Relaxed structures from a DFT study of Ti3Si (P42/n)

They can include metastable forms and reference structures, such as a clean host or a free molecule. Learned potentials proposed many of the starting structures, and made any amorphous part.

A crystal (Ti3Si), relaxed in rev-vdW-DF2:
{"group": "P4_2/n", "origin": 2, "cell": {"a": 10.105, "c": 5.046}, "sites": [["Si", "8g", 0.0449, 0.2919, 0.538], ["Ti", "8g", 0.0329, 0.9322, 0.2473], ["Ti", "8g", 0.1079, 0.2779, 0.0322], ["Ti", "8g", 0.1436, 0.8311, 0.7173]]}
